Relaxed surfaces of SiAl4C4 (Pnma)

Miller indices refer to the conventional cell with roughly a = 21.7 Å, b = 3.3 Å, c = 5.7 Å. A slab's termination, or an adsorbate's site, needn't be the most stable one. Unless it was free, the lattice is the bulk crystal's, which may come from another functional.

A (100) slab (16 Al, 16 C and 4 Si atoms), relaxed in r2SCAN with the first 20 atoms held:
36
Lattice="3.2632 0 0 0 5.6895 0 0 0 33.7473" pbc="T T F"
Al 0.816 5.24 11.49
Al 2.447 2.34 11.559
C 2.447 4.276 12.494
C 0.816 1.414 12.551
Al 0.816 3.35 13.486
Al 2.447 0.449 13.556
C 0.816 3.392 15.418
C 2.447 0.399 15.493
Al 0.816 1.446 15.912
Si 2.447 4.26 15.96
Al 2.447 0.464 17.787
C 2.447 4.256 17.861
C 0.816 1.411 18.011
Al 0.816 3.309 18.085
Si 0.816 1.415 19.912
Al 2.447 4.291 19.961
C 0.816 3.244 20.379
C 2.447 0.547 20.455
Al 0.816 3.294 22.316
Al 2.447 0.505 22.386
Al 2.447 2.366 6.829
Al 0.816 5.221 6.834
C 2.447 4.254 6.954
C 0.816 1.423 7.108
Si 0.816 1.407 9.006
Al 2.447 4.248 8.982
C 2.447 2.291 9.611
C 0.816 5.298 9.579
C 0.816 1.427 23.432
C 2.447 4.261 23.359
Al 2.447 2.41 24.344
Al 0.816 5.184 24.34
C 2.447 2.473 26.338
C 0.816 5.18 26.355
Al 0.816 1.461 26.55
Si 2.447 4.287 26.676

A (001) slab (32 Al, 32 C and 8 Si atoms), relaxed in r2SCAN:
72
Lattice="3.2632 0 0 0 21.6538 0 0 0 24.5013" pbc="T T F"
Al 0.816 15.77 7.023
C 0.816 13.81 7.145
C 0.816 18.867 7.188
Al 0.816 11.956 7.32
Al 0.816 20.723 7.318
C 2.447 5.405 7.85
C 2.447 16.338 7.825
Si 2.447 18.268 7.84
C 2.447 0.047 8.144
Al 2.447 3.422 8.054
Si 2.447 7.158 8.122
C 2.447 10.939 8.116
Al 2.447 14.134 8.149
C 0.816 7.9 8.681
Al 0.816 9.894 8.842
C 0.816 2.971 8.934
Al 0.816 5.198 8.874
Al 0.816 0.99 8.987
Al 2.447 16.511 9.795
C 2.447 18.631 9.846
Al 2.447 20.568 9.873
Al 2.447 11.777 9.99
C 2.447 13.705 10.114
Si 0.816 3.442 10.832
C 0.816 5.332 10.786
Al 0.816 7.414 10.765
C 0.816 16.171 10.798
C 0.816 10.746 10.868
Si 0.816 14.289 10.883
Al 0.816 18.27 10.875
C 0.816 21.616 10.859
C 2.447 2.884 11.636
Al 2.447 0.926 11.739
C 2.447 7.832 11.742
Al 2.447 5.55 11.79
Al 2.447 9.792 11.805
Al 0.816 11.862 12.697
Al 0.816 16.104 12.711
C 0.816 13.822 12.759
Al 0.816 20.728 12.762
C 0.816 18.77 12.865
C 2.447 0.038 13.642
Al 2.447 3.383 13.626
Si 2.447 7.365 13.618
C 2.447 10.908 13.633
C 2.447 5.483 13.703
Al 2.447 14.24 13.737
C 2.447 16.322 13.715
Si 2.447 18.212 13.669
C 0.816 7.949 14.387
Al 0.816 9.877 14.511
Al 0.816 1.086 14.629
C 0.816 3.023 14.655
Al 0.816 5.143 14.706
Al 2.447 20.664 15.514
Al 2.447 16.456 15.627
C 2.447 18.683 15.567
Al 2.447 11.76 15.659
C 2.447 13.754 15.82
Al 0.816 7.52 16.352
C 0.816 10.715 16.385
Si 0.816 14.496 16.379
Al 0.816 18.232 16.447
C 0.816 21.607 16.357
Si 0.816 3.386 16.661
C 0.816 5.316 16.676
C 0.816 16.249 16.652
Al 2.447 0.931 17.183
Al 2.447 9.698 17.181
C 2.447 2.787 17.313
C 2.447 7.844 17.357
Al 2.447 5.884 17.479

A (011) slab (64 Al, 64 C and 16 Si atoms), relaxed in r2SCAN:
144
Lattice="6.5589 0 0 0 21.6538 0 0 0 24.3719" pbc="T T F"
C 0.922 13.961 7.106
Al 4.128 16.197 7.116
Al 0.849 16.284 7.116
C 4.202 18.52 7.106
C 4.057 13.957 7.192
C 0.778 18.524 7.192
Al 0.88 12.079 7.264
Al 4.112 12.073 7.286
Al 0.833 20.408 7.286
Al 4.159 20.401 7.264
C 2.483 5.32 7.675
C 5.762 5.506 7.675
Al 5.78 3.527 7.855
Al 2.501 7.3 7.855
Si 2.482 3.549 8.018
Si 5.762 7.278 8.018
C 2.499 10.998 8.054
C 5.778 11.056 8.053
Si 2.46 14.33 8.064
Al 5.798 14.282 8.051
C 2.487 16.19 8.079
C 5.766 16.29 8.079
Al 2.518 18.199 8.051
Si 5.739 18.15 8.064
C 2.498 21.425 8.053
C 5.778 21.483 8.054
C 4.084 2.872 8.544
C 0.805 7.955 8.544
C 0.895 2.883 8.693
Al 0.847 5.436 8.669
Al 4.126 5.391 8.669
C 4.175 7.944 8.693
Al 0.878 0.853 8.791
Al 4.119 0.866 8.753
Al 0.839 9.961 8.753
Al 4.157 9.974 8.791
Al 2.481 11.865 9.905
Al 5.798 11.921 9.919
Al 2.519 20.559 9.919
Al 5.76 20.616 9.905
C 2.416 13.791 9.998
Al 5.783 16.105 9.979
Al 2.504 16.376 9.979
C 5.695 18.689 9.998
C 5.855 13.847 10.06
C 2.575 18.634 10.06
Si 0.839 3.428 10.647
Al 4.168 3.375 10.595
C 0.851 5.342 10.562
C 4.13 5.485 10.562
Si 4.119 7.398 10.647
Al 0.888 7.452 10.595
C 4.136 0.021 10.794
C 0.857 10.806 10.794
C 4.151 10.86 10.797
C 0.872 21.621 10.797
Al 4.121 14.24 10.913
Si 0.869 14.295 10.945
Al 0.842 18.24 10.913
Si 4.149 18.186 10.945
C 0.869 16.182 10.956
C 4.148 16.299 10.956
C 5.842 2.896 11.549
C 2.444 2.962 11.465
Al 2.499 5.258 11.542
Al 5.778 5.569 11.542
C 2.562 7.931 11.549
C 5.723 7.865 11.465
Al 5.808 0.942 11.688
Al 2.487 0.997 11.656
Al 5.766 9.83 11.656
Al 2.528 9.884 11.688
Al 0.849 11.769 12.684
Al 4.17 11.824 12.716
Al 0.89 20.657 12.716
Al 4.128 20.711 12.684
C 0.815 13.723 12.823
Al 4.158 16.084 12.83
Al 0.878 16.396 12.83
C 4.094 18.758 12.823
C 4.213 13.789 12.907
C 0.933 18.691 12.907
Si 5.787 3.468 13.427
C 5.788 5.355 13.416
C 2.508 5.472 13.416
Si 2.508 7.359 13.427
Al 2.535 3.413 13.459
Al 5.815 7.413 13.459
C 2.505 0.033 13.575
C 2.52 10.848 13.577
C 5.784 10.794 13.575
C 5.8 21.633 13.577
Si 5.817 14.255 13.725
Si 2.538 18.225 13.725
Al 2.489 14.202 13.777
C 5.806 16.169 13.81
C 2.526 16.312 13.81
Al 5.768 18.279 13.777
C 0.802 3.02 14.312
C 4.081 7.807 14.312
C 4.24 2.964 14.373
Al 0.873 5.278 14.393
Al 4.153 5.549 14.393
C 0.961 7.862 14.373
Al 4.176 1.038 14.467
Al 0.858 1.094 14.453
Al 4.137 9.733 14.453
Al 0.896 9.789 14.467
Al 2.538 11.693 15.619
Al 5.778 11.68 15.581
Al 2.499 20.801 15.581
Al 5.817 20.788 15.619
C 5.761 13.71 15.679
Al 2.53 16.218 15.703
Al 5.81 16.263 15.703
C 2.482 18.771 15.679
C 2.572 13.699 15.828
C 5.852 18.782 15.828
C 0.879 0.229 16.319
C 4.158 0.171 16.318
Al 0.859 3.455 16.321
Si 4.196 3.503 16.308
C 4.17 5.364 16.293
C 0.89 5.463 16.293
Si 0.917 7.324 16.308
Al 4.138 7.372 16.321
C 4.158 10.598 16.319
C 0.878 10.656 16.318
Si 4.174 14.376 16.354
Si 0.895 18.105 16.354
Al 0.876 14.354 16.517
Al 4.156 18.127 16.517
C 4.174 16.147 16.697
C 0.894 16.333 16.697
Al 2.544 1.246 17.086
Al 5.776 1.252 17.108
Al 2.497 9.575 17.108
Al 5.823 9.581 17.086
C 2.599 3.13 17.18
C 5.878 7.697 17.18
C 5.734 3.134 17.265
Al 2.528 5.37 17.256
Al 5.808 5.457 17.256
C 2.454 7.693 17.265

A (101) slab (32 Al, 32 C and 8 Si atoms), relaxed in r2SCAN:
72
Lattice="3.2632 0 0 0 22.3888 0 0 0 26.8546" pbc="T T F"
Al 2.447 16.549 7.054
C 0.816 17.153 7.722
C 2.447 14.694 7.805
Al 2.447 12.938 8.487
Si 0.816 15.398 8.568
Al 0.816 22.379 8.856
Al 0.816 18.417 9.204
C 0.816 20.526 9.16
Al 2.447 5.282 9.345
C 2.447 1.14 9.395
C 0.816 12.212 9.504
C 0.816 4.29 9.578
Al 0.816 2.348 9.843
Si 2.447 20.269 10.097
Al 0.816 8.894 10.436
C 0.816 15.503 10.405
C 2.447 18.387 10.386
C 0.816 6.914 10.583
Al 2.447 11.491 10.588
Al 0.816 13.683 10.987
Al 2.447 16.403 11.003
C 2.447 9.59 11.1
Si 0.816 5.125 11.28
Al 2.447 0.636 11.379
Al 2.447 7.275 11.667
C 2.447 21.131 11.796
C 0.816 1.849 12.075
C 2.447 12.922 12.141
C 2.447 4.88 12.21
Al 2.447 18.839 12.275
Al 2.447 2.967 12.725
Al 0.816 20.923 12.826
Si 2.447 9.616 13.062
C 2.447 16.397 13.132
Al 0.816 12.26 13.305
C 0.816 18.939 13.34
C 2.447 7.787 13.514
Al 2.447 14.467 13.55
C 0.816 10.329 13.723
Si 0.816 17.111 13.793
Al 2.447 5.803 14.029
Al 0.816 1.371 14.129
Al 0.816 7.887 14.579
C 0.816 21.846 14.645
C 0.816 13.805 14.713
C 2.447 2.489 14.78
C 0.816 5.595 15.058
Al 0.816 19.452 15.188
Al 0.816 3.702 15.475
Si 2.447 21.601 15.574
C 0.816 17.136 15.754
Al 0.816 10.324 15.852
Al 2.447 13.043 15.867
Al 0.816 15.236 16.266
C 2.447 19.813 16.271
C 2.447 11.224 16.449
Al 2.447 17.833 16.418
C 0.816 8.34 16.469
Si 0.816 6.458 16.757
Al 2.447 1.99 17.012
C 2.447 0.048 17.277
C 2.447 14.514 17.351
C 0.816 3.198 17.46
Al 0.816 21.444 17.509
C 2.447 6.2 17.695
Al 2.447 8.31 17.651
Al 2.447 4.347 17.998
Si 2.447 11.328 18.286
Al 0.816 13.788 18.368
C 0.816 12.032 19.049
C 2.447 9.573 19.133
Al 0.816 10.177 19.801

A (102) slab (64 Al, 64 C and 16 Si atoms), relaxed in r2SCAN:
144
Lattice="3.2632 0 0 0 43.6797 0 0 0 26.7703" pbc="T T F"
Al 0.816 43.201 7.252
Al 2.447 16.145 7.432
C 0.816 41.339 7.352
Al 0.816 38.334 7.592
C 2.447 0.596 7.937
C 0.816 36.396 7.948
C 2.447 14.215 7.958
Si 2.447 40.862 8.097
C 0.816 16.667 8.167
Al 2.447 4.663 8.347
Al 2.447 12.39 8.427
Al 0.816 34.579 8.352
C 2.447 38.958 8.351
Al 0.816 1.71 8.533
C 0.816 3.674 8.483
Si 0.816 14.823 8.8
Al 2.447 36.846 8.907
C 0.816 11.549 9.349
C 2.447 33.663 9.27
C 2.447 28.149 9.667
Si 2.447 29.925 9.722
C 0.816 6.169 9.804
Al 0.816 17.738 9.792
Al 2.447 43.439 9.798
Al 0.816 8.149 9.876
Al 0.816 21.722 9.95
C 0.816 19.844 10.011
C 2.447 41.508 10.045
Al 2.447 26.217 10.112
Al 0.816 32.721 10.117
C 0.816 30.718 10.194
Si 0.816 4.311 10.268
Al 2.447 10.703 10.341
Al 2.447 39.39 10.269
C 2.447 8.758 10.624
C 0.816 14.706 10.636
C 2.447 22.793 10.634
C 0.816 0.923 10.666
Al 0.816 28.087 10.707
Al 2.447 6.41 10.904
Si 2.447 19.466 10.908
C 2.447 36.654 10.917
Al 0.816 12.831 10.999
C 2.447 17.566 10.963
C 0.816 25.837 11.032
Al 2.447 34.726 11.025
Al 0.816 41.273 11.105
C 2.447 3.933 11.157
Al 2.447 15.524 11.343
Al 0.816 23.882 11.332
C 0.816 39.184 11.304
Al 2.447 1.959 11.408
Si 0.816 37.325 11.61
C 0.816 33.808 12.023
C 2.447 11.938 12.054
Al 0.816 30.493 12.326
Al 2.447 22.014 12.548
Al 0.816 0.23 12.641
Si 2.447 8.548 12.576
C 0.816 28.425 12.587
C 2.447 20.093 12.704
C 2.447 6.681 12.804
Al 2.447 17.797 12.898
Si 0.816 26.557 12.865
C 0.816 41.997 13.034
Al 2.447 4.651 13.059
Al 0.816 11.139 13.129
Al 2.447 32.977 13.068
C 2.447 31.023 13.242
Al 0.816 39.359 13.206
C 0.816 9.176 13.318
C 0.816 23.138 13.346
C 2.447 1.296 13.424
C 2.447 15.257 13.452
C 0.816 37.09 13.529
Al 2.447 13.294 13.641
Al 2.447 28.754 13.564
Al 0.816 19.782 13.711
C 2.447 26.117 13.736
Al 0.816 35.137 13.702
Al 0.816 6.637 13.872
Si 2.447 41.556 13.905
C 0.816 17.752 13.966
C 0.816 4.341 14.066
Al 2.447 24.204 14.129
Al 0.816 2.42 14.222
Si 0.816 15.886 14.194
C 2.447 39.689 14.183
Al 2.447 37.62 14.444
C 0.816 12.496 14.717
C 2.447 34.305 14.747
Si 2.447 30.788 15.16
Al 2.447 0.552 15.438
Al 0.816 8.91 15.427
Al 0.816 22.474 15.362
C 2.447 28.93 15.466
C 0.816 20.5 15.614
Al 2.447 26.841 15.665
Al 0.816 33.388 15.745
C 2.447 42.277 15.738
C 0.816 6.868 15.807
Al 2.447 11.603 15.771
Si 0.816 4.968 15.862
Al 0.816 18.024 15.866
C 0.816 31.46 15.853
C 0.816 1.641 16.136
C 2.447 9.728 16.135
C 0.816 15.675 16.146
C 2.447 23.51 16.104
Al 2.447 40.026 16.063
Al 0.816 13.731 16.429
Si 2.447 20.122 16.503
Al 0.816 28.723 16.501
C 2.447 37.395 16.577
C 0.816 26.605 16.725
Al 2.447 35.393 16.654
Al 0.816 41.897 16.658
Al 2.447 2.712 16.82
C 2.447 4.59 16.759
Al 2.447 16.285 16.895
Al 2.447 6.696 16.978
C 2.447 18.265 16.967
Al 0.816 24.675 16.972
Si 0.816 38.188 17.048
C 0.816 39.964 17.103
C 2.447 12.885 17.421
C 0.816 34.451 17.5
Al 0.816 31.268 17.863
Si 2.447 9.611 17.97
Al 2.447 22.724 18.237
Al 0.816 12.043 18.343
C 2.447 20.76 18.287
Al 0.816 19.77 18.423
C 0.816 29.155 18.419
Al 2.447 33.535 18.419
C 2.447 7.767 18.604
Si 0.816 27.252 18.673
C 0.816 10.219 18.812
C 0.816 23.838 18.833
C 2.447 31.718 18.822
Al 2.447 29.78 19.178
Al 0.816 8.289 19.338
C 2.447 26.774 19.418
Al 2.447 24.913 19.518
